Relaxed surfaces of Li7Hf14N18 (C2/m)

Miller indices refer to the conventional cell with roughly a = 5.5 Å, b = 9.6 Å, c = 15.9 Å, beta = 96.7°. A slab's termination, or an adsorbate's site, needn't be the most stable one. Unless it was free, the lattice is the bulk crystal's, which may come from another functional.

A (001) slab with OH added as an adsorbate (1 H, 14 Hf, 7 Li, 18 N and 1 O atoms), relaxed in r2SCAN with the first 27 atoms held:
41
Lattice="2.7744 4.8056 0 -5.5491 0 0 0 0 29.5672" pbc="T T F"
Li 0.001 0.002 6.148
Li -2.774 1.604 6.159
Li 0.001 3.205 6.159
N -1.85 0.002 7.148
N 0.927 1.605 7.148
N -1.848 3.204 7.148
Hf -3.707 0.002 8.309
Hf -0.92 1.596 8.309
Hf 1.855 3.213 8.309
N 0.001 0.002 9.611
N -2.774 1.603 9.651
N 0.001 3.205 9.651
Hf -1.801 0.001 10.973
Hf 0.901 1.561 10.973
Hf -1.873 3.246 10.973
N -3.68 0.001 12.234
N -0.934 1.619 12.234
N 1.84 3.188 12.234
Li 0 0 13.534
Hf -2.775 1.602 13.534
Hf 0 3.204 13.534
N 0.934 1.618 14.833
N -1.84 3.187 14.833
N 0.905 4.805 14.833
Hf -0.902 1.56 16.094
Hf 1.873 3.244 16.095
Hf -0.973 4.805 16.094
N -2.78 1.611 17.419
N -0.005 3.193 17.419
N -2.761 4.805 17.461
Hf -1.848 0 18.728
Hf 0.921 1.598 18.859
Hf -1.853 3.207 18.859
N -0.934 1.591 19.881
N 1.841 3.213 19.881
N -0.91 4.805 19.881
Li -2.61 1.312 21.14
Li 0.164 3.492 21.14
Li 2.436 4.805 21.146
O 0.922 4.805 22.314
H 0.914 4.8 23.27

A (001) slab with OH added as an adsorbate (1 H, 14 Hf, 7 Li, 18 N and 1 O atoms), relaxed in r2SCAN with the first 27 atoms held:
41
Lattice="2.7744 4.8056 0 -5.5491 0 0 0 0 29.5672" pbc="T T F"
Li 0.001 0.002 6.148
Li -2.774 1.604 6.159
Li 0.001 3.205 6.159
N -1.85 0.002 7.148
N 0.927 1.605 7.148
N -1.848 3.204 7.148
Hf -3.707 0.002 8.309
Hf -0.92 1.596 8.309
Hf 1.855 3.213 8.309
N 0.001 0.002 9.611
N -2.774 1.603 9.651
N 0.001 3.205 9.651
Hf -1.801 0.001 10.973
Hf 0.901 1.561 10.973
Hf -1.873 3.246 10.973
N -3.68 0.001 12.234
N -0.934 1.619 12.234
N 1.84 3.188 12.234
Li 0 0 13.534
Hf -2.775 1.602 13.534
Hf 0 3.204 13.534
N 0.934 1.618 14.833
N -1.84 3.187 14.833
N 0.905 4.805 14.833
Hf -0.902 1.56 16.094
Hf 1.873 3.244 16.095
Hf -0.973 4.805 16.094
N -2.773 1.598 17.417
N -0.005 3.203 17.417
N 0.001 0.002 17.459
Hf -1.855 0.019 18.813
Hf 0.913 1.583 18.814
Hf -1.832 3.209 18.812
N 1.848 3.202 19.781
N -3.697 0 19.927
N -0.926 1.605 19.927
Li -2.919 1.848 21.159
Li 0.282 3.202 21.159
Li 2.627 4.553 21.168
O 1.848 3.2 22.372
H 1.845 3.197 23.33

A (001) slab (14 Hf, 7 Li and 18 N atoms), relaxed in r2SCAN with the first 27 atoms held:
39
Lattice="2.7744 4.8056 0 -5.5491 0 0 0 0 29.5672" pbc="T T F"
Li 0.001 0.002 6.148
Li -2.774 1.604 6.159
Li 0.001 3.205 6.159
N -1.85 0.002 7.148
N 0.927 1.605 7.148
N -1.848 3.204 7.148
Hf -3.707 0.002 8.309
Hf -0.92 1.596 8.309
Hf 1.855 3.213 8.309
N 0.001 0.002 9.611
N -2.774 1.603 9.651
N 0.001 3.205 9.651
Hf -1.801 0.001 10.973
Hf 0.901 1.561 10.973
Hf -1.873 3.246 10.973
N -3.68 0.001 12.234
N -0.934 1.619 12.234
N 1.84 3.188 12.234
Li 0 0 13.534
Hf -2.775 1.602 13.534
Hf 0 3.204 13.534
N 0.934 1.618 14.833
N -1.84 3.187 14.833
N 0.905 4.805 14.833
Hf -0.902 1.56 16.094
Hf 1.873 3.244 16.095
Hf -0.973 4.805 16.094
N -2.775 1.601 17.413
N 0 3.203 17.413
N -2.774 4.805 17.454
Hf -4.628 1.594 18.757
Hf -1.854 3.21 18.757
Hf 0.934 4.805 18.757
N -0.925 1.603 19.92
N -3.7 3.201 19.92
N -0.922 4.805 19.92
Li -2.774 1.6 20.905
Li 0.001 3.204 20.905
Li -2.774 4.805 20.92

A (001) slab with H2O added as an adsorbate (2 H, 14 Hf, 7 Li, 18 N and 1 O atoms), relaxed in r2SCAN with the first 27 atoms held:
42
Lattice="2.7744 4.8056 0 -5.5491 0 0 0 0 29.5672" pbc="T T F"
Li 0.001 0.002 6.148
Li -2.774 1.604 6.159
Li 0.001 3.205 6.159
N -1.85 0.002 7.148
N 0.927 1.605 7.148
N -1.848 3.204 7.148
Hf -3.707 0.002 8.309
Hf -0.92 1.596 8.309
Hf 1.855 3.213 8.309
N 0.001 0.002 9.611
N -2.774 1.603 9.651
N 0.001 3.205 9.651
Hf -1.801 0.001 10.973
Hf 0.901 1.561 10.973
Hf -1.873 3.246 10.973
N -3.68 0.001 12.234
N -0.934 1.619 12.234
N 1.84 3.188 12.234
Li 0 0 13.534
Hf -2.775 1.602 13.534
Hf 0 3.204 13.534
N 0.934 1.618 14.833
N -1.84 3.187 14.833
N 0.905 4.805 14.833
Hf -0.902 1.56 16.094
Hf 1.873 3.244 16.095
Hf -0.973 4.805 16.094
N -2.774 1.601 17.415
N -0.001 3.204 17.415
N 2.773 4.803 17.457
Hf -1.841 0 18.777
Hf 0.919 1.593 18.761
Hf -1.855 3.211 18.777
N -0.932 1.608 19.907
N 1.845 3.197 19.914
N -0.916 4.802 19.906
Li -2.81 1.6 20.935
Li 0.015 3.176 20.932
Li 0.026 0.044 21.005
O -5.121 0.717 22.805
H -4.482 0.274 23.388
H -0.269 1.055 23.391
